Relaxed structures: P63/mmc PtSn(10-10) on P-3m1 Ta2C(0001)

3 cells of PtSn(10-10) on 8 of Ta2C(0001), with [0001] along [1-100]; the film is strained by +0.2% and −1.7% in the plane and +0.7% along its normal. The learned potential PET-MAD placed the film on the substrate, for up to three pairs of terminations. DFT then relaxed up to 6 Å on each side of the interface, with the rest of the substrate held and the rest of the film rigid, and the same atoms of each slab alone.

The interface (24 C, 24 Pt, 24 Sn and 48 Ta atoms), relaxed in r2SCAN+rVV10:
120
Lattice="0 5.3739 0 -12.4105 0 0 0 0 40.32" pbc="T T F"
Ta -10.858 0.9 6.502
Ta -7.755 0.9 6.502
Ta -4.653 0.9 6.502
Ta -1.55 0.9 6.502
Ta -9.307 3.587 6.502
Ta -6.204 3.587 6.502
Ta -3.101 3.587 6.502
Ta 0.001 3.587 6.502
C -12.406 0.004 7.769
C -9.303 0.004 7.769
C -6.201 0.004 7.769
C -3.098 0.004 7.769
C -10.855 2.691 7.769
C -7.752 2.691 7.769
C -4.649 2.691 7.769
C -1.547 2.691 7.769
Ta -12.405 1.795 9.015
Ta -9.303 1.795 9.015
Ta -6.2 1.795 9.015
Ta -3.098 1.795 9.015
Ta -10.854 4.482 9.015
Ta -7.752 4.482 9.015
Ta -4.649 4.482 9.015
Ta -1.546 4.482 9.015
Ta -10.859 0.896 11.43
Ta -7.757 0.896 11.43
Ta -4.654 0.896 11.43
Ta -1.551 0.896 11.43
Ta -9.308 3.583 11.43
Ta -6.205 3.583 11.43
Ta -3.103 3.583 11.43
Ta 0 3.583 11.43
C -9.308 0 12.682
C -6.205 0 12.682
C -3.103 0 12.682
C 0 0 12.682
C -10.859 2.687 12.682
C -7.757 2.687 12.682
C -4.654 2.687 12.682
C -1.551 2.687 12.682
Ta -9.308 1.791 13.934
Ta -6.205 1.791 13.934
Ta -3.103 1.791 13.934
Ta 0 1.791 13.934
Ta -10.859 4.478 13.934
Ta -7.757 4.478 13.934
Ta -4.654 4.478 13.934
Ta -1.551 4.478 13.934
Ta -10.861 0.896 16.368
Ta -7.742 0.913 16.379
Ta -4.674 0.913 16.376
Ta -1.55 0.897 16.362
Ta -9.311 3.595 16.375
Ta -6.208 3.596 16.406
Ta -3.103 3.597 16.366
Ta 0.001 3.601 16.393
C -6.203 0.019 17.65
C -3.107 0.002 17.571
C -10.854 2.709 17.625
C -7.728 2.709 17.643
C -4.69 2.71 17.635
C -1.559 2.712 17.616
C -9.312 5.372 17.58
C -0.001 5.346 17.652
Ta -9.307 1.761 18.782
Ta -3.111 1.767 18.766
Ta -0.006 1.77 18.809
Ta -10.816 4.514 18.931
Ta -7.778 4.514 18.854
Ta -4.628 4.506 18.863
Ta -1.604 4.517 18.913
Ta -6.209 1.752 19.03
Pt -10.859 1.425 20.971
Pt -1.589 1.396 20.965
Pt -6.194 4.53 21.016
Sn -0.052 3.566 21.137
Sn -4.052 2.722 21.215
Sn -8.457 2.852 21.22
Pt -6.287 1.69 22.138
Pt -2.316 4.437 22.131
Pt -10.262 4.455 22.202
Sn -0.08 0.508 23.185
Sn -8.249 0.332 23.267
Sn -4.347 0.263 23.254
Sn -6.288 3.106 24.414
Sn -2.166 3.114 24.429
Sn -10.417 3.09 24.455
Pt -8.376 1.739 25.626
Pt -4.2 1.734 25.596
Pt -0.095 1.766 25.596
Pt -0.085 4.456 25.634
Pt -8.329 4.428 25.669
Pt -4.247 4.425 25.684
Sn -10.428 0.408 26.834
Sn -6.291 0.408 26.834
Sn -2.154 0.408 26.834
Sn -8.359 3.095 28.022
Sn -4.222 3.095 28.022
Sn -0.085 3.095 28.022
Pt -10.429 1.752 29.209
Pt -6.292 1.752 29.209
Pt -2.155 1.752 29.209
Pt -10.429 4.439 29.212
Pt -6.292 4.439 29.212
Pt -2.155 4.439 29.212
Sn -8.36 0.411 30.405
Sn -4.223 0.411 30.405
Sn -0.086 0.411 30.405
Sn -10.43 3.096 31.593
Sn -6.293 3.096 31.593
Sn -2.156 3.096 31.593
Pt -8.363 4.424 32.748
Pt -4.226 4.424 32.748
Pt -0.089 4.424 32.748
Pt -8.363 1.776 32.752
Pt -4.226 1.776 32.752
Pt -0.089 1.776 32.752
Sn -10.43 0.411 33.828
Sn -6.293 0.411 33.828
Sn -2.156 0.411 33.828

The strained slab of P63/mmc PtSn(10-10) alone (24 Pt and 24 Sn atoms), relaxed in r2SCAN+rVV10:
48
Lattice="0 5.3739 0 -12.4105 0 0 0 0 25.92" pbc="T T F"
Sn -8.377 3.129 6.511
Sn -4.241 3.129 6.511
Sn -0.104 3.129 6.511
Pt -10.446 1.787 7.7
Pt -6.309 1.787 7.7
Pt -2.172 1.787 7.7
Pt -10.446 4.471 7.699
Pt -6.309 4.471 7.699
Pt -2.172 4.471 7.699
Sn -8.378 0.442 8.751
Sn -4.241 0.442 8.751
Sn -0.104 0.442 8.751
Sn -10.446 3.129 10.021
Sn -6.309 3.129 10.021
Sn -2.172 3.129 10.021
Pt -8.377 1.778 11.17
Pt -4.241 1.778 11.17
Pt -0.104 1.778 11.17
Pt -8.377 4.479 11.171
Pt -4.24 4.479 11.171
Pt -0.104 4.479 11.171
Sn -10.445 0.441 12.366
Sn -6.309 0.441 12.366
Sn -2.172 0.441 12.366
Sn -8.377 3.128 13.553
Sn -4.24 3.128 13.553
Sn -0.103 3.128 13.553
Pt -10.447 1.785 14.741
Pt -6.31 1.785 14.741
Pt -2.173 1.785 14.741
Pt -10.447 4.471 14.744
Pt -6.31 4.471 14.744
Pt -2.174 4.471 14.744
Sn -8.378 0.444 15.937
Sn -4.241 0.444 15.937
Sn -0.104 0.444 15.937
Sn -10.448 3.129 17.125
Sn -6.311 3.129 17.125
Sn -2.174 3.129 17.125
Pt -8.381 1.809 18.284
Pt -4.244 1.809 18.284
Pt -0.107 1.809 18.284
Pt -8.381 4.457 18.279
Pt -4.244 4.457 18.279
Pt -0.107 4.457 18.279
Sn -10.448 0.444 19.36
Sn -6.311 0.444 19.36
Sn -2.174 0.444 19.36
